Relaxed structures from a DFT study of these cases:
- an SnS-type monolayer of GeSe in its polar form
- an SnS-type monolayer of GeSe at the transition state of uniform polarization reversal

They can include metastable forms, forms that only their symmetry keeps from distorting, and reference structures, such as a clean host or a free molecule. Many lattices were held, and may come from another functional.

A free-standing sheet (2 Ge and 2 Se atoms), relaxed in r2SCAN+rVV10 with the lattice free:
4
Lattice="4.6158 0 0 0 3.7723 0 0 0 17" pbc="T T F"
Ge 2.806 1.886 7.207
Se 4.537 0 7.334
Se 2.229 1.886 9.666
Ge 0.498 0 9.793

A free-standing sheet (2 Ge and 2 Se atoms), relaxed in r2SCAN+rVV10:
4
Lattice="4.6158 0 0 0 3.7723 0 0 0 17" pbc="T T F"
Ge 2.806 1.886 7.184
Se 4.537 0 7.315
Se 2.229 1.886 9.644
Ge 0.499 3.772 9.774

A free-standing sheet (2 Ge and 2 Se atoms), relaxed in r2SCAN+rVV10:
4
Lattice="4.6158 0 0 0 3.7723 0 0 0 17" pbc="T T F"
Se 0.21 0 7.219
Ge 2.518 1.886 7.348
Ge 0.21 0 9.652
Se 2.518 1.886 9.781

A free-standing sheet (2 Ge and 2 Se atoms), relaxed in r2SCAN+rVV10:
4
Lattice="4.6158 0 0 0 3.7723 0 0 0 17" pbc="T T F"
Se 0.21 3.633 7.245
Ge 2.518 2.026 7.33
Ge 0.21 0.14 9.67
Se 2.518 1.746 9.755

A free-standing sheet (2 Ge and 2 Se atoms), relaxed in r2SCAN+rVV10:
4
Lattice="4.6158 0 0 0 3.7723 0 0 0 17" pbc="T T F"
Ge 2.052 1.886 7.186
Se 0.28 0 7.3
Se 2.448 1.886 9.7
Ge 0.675 0 9.814

A free-standing sheet (2 Ge and 2 Se atoms), relaxed in r2SCAN+rVV10 while held at one point of the path of reversal:
4
Lattice="4.6158 0 0 0 3.7723 0 0 0 17" pbc="T T F"
Ge 2.047 1.886 7.159
Se 0.277 0 7.286
Se 2.451 1.887 9.673
Ge 0.68 3.772 9.799

A free-standing sheet (2 Ge and 2 Se atoms), relaxed in PBEsol with the lattice free:
4
Lattice="4.0706 0 0 0 3.9433 0 0 0 17" pbc="T T F"
Se 0.062 0 7.179
Ge 2.343 1.972 7.328
Ge 0.308 0 9.672
Se 2.098 1.972 9.821

A free-standing sheet (2 Ge and 2 Se atoms), relaxed in PBEsol:
4
Lattice="4.0706 0 0 0 3.9433 0 0 0 17" pbc="T T F"
Se 0.062 0.001 7.201
Ge 2.344 1.97 7.348
Ge 0.308 0 9.693
Se 2.097 1.972 9.841

A free-standing sheet (2 Ge and 2 Se atoms), relaxed in PBEsol:
4
Lattice="4.0706 0 0 0 3.9433 0 0 0 17" pbc="T T F"
Se 0.185 3.855 7.172
Ge 2.22 2.06 7.339
Ge 0.185 0.089 9.661
Se 2.22 1.883 9.828

A free-standing sheet (2 Ge and 2 Se atoms), relaxed in PBEsol:
4
Lattice="4.0706 0 0 0 3.9433 0 0 0 17" pbc="T T F"
Se 0.185 0 7.165
Ge 2.22 1.972 7.349
Ge 0.186 0 9.651
Se 2.221 1.972 9.835

A free-standing sheet (2 Ge and 2 Se atoms), relaxed in PBEsol while held at one point of the path of reversal:
4
Lattice="4.0706 0 0 0 3.9433 0 0 0 17" pbc="T T F"
Se 0.185 3.855 7.194
Ge 2.22 2.06 7.36
Ge 0.185 0.088 9.682
Se 2.22 1.884 9.848

A free-standing sheet (2 Ge and 2 Se atoms), relaxed in LDA with the lattice free:
4
Lattice="4.0258 0 0 0 3.9126 0 0 0 17" pbc="T T F"
Se 0.066 0 7.187
Ge 2.312 1.956 7.331
Ge 0.3 0 9.669
Se 2.079 1.956 9.813

A free-standing sheet (2 Ge and 2 Se atoms), relaxed in LDA:
4
Lattice="4.0258 0 0 0 3.9126 0 0 0 17" pbc="T T F"
Se 0.066 0.001 7.209
Ge 2.313 1.954 7.351
Ge 0.299 0 9.691
Se 2.079 1.957 9.833

A free-standing sheet (2 Ge and 2 Se atoms), relaxed in LDA:
4
Lattice="4.0258 0 0 0 3.9126 0 0 0 17" pbc="T T F"
Se 0.183 3.826 7.182
Ge 2.196 2.043 7.34
Ge 0.183 0.087 9.66
Se 2.196 1.87 9.818

A free-standing sheet (2 Ge and 2 Se atoms), relaxed in LDA:
4
Lattice="4.0258 0 0 0 3.9126 0 0 0 17" pbc="T T F"
Se 0.183 0 7.175
Ge 2.196 1.956 7.349
Ge 0.183 0 9.651
Se 2.196 1.956 9.825

A free-standing sheet (2 Ge and 2 Se atoms), relaxed in LDA while held at one point of the path of reversal:
4
Lattice="4.0258 0 0 0 3.9126 0 0 0 17" pbc="T T F"
Se 0.183 3.827 7.203
Ge 2.196 2.04 7.361
Ge 0.183 0.087 9.681
Se 2.196 1.872 9.839
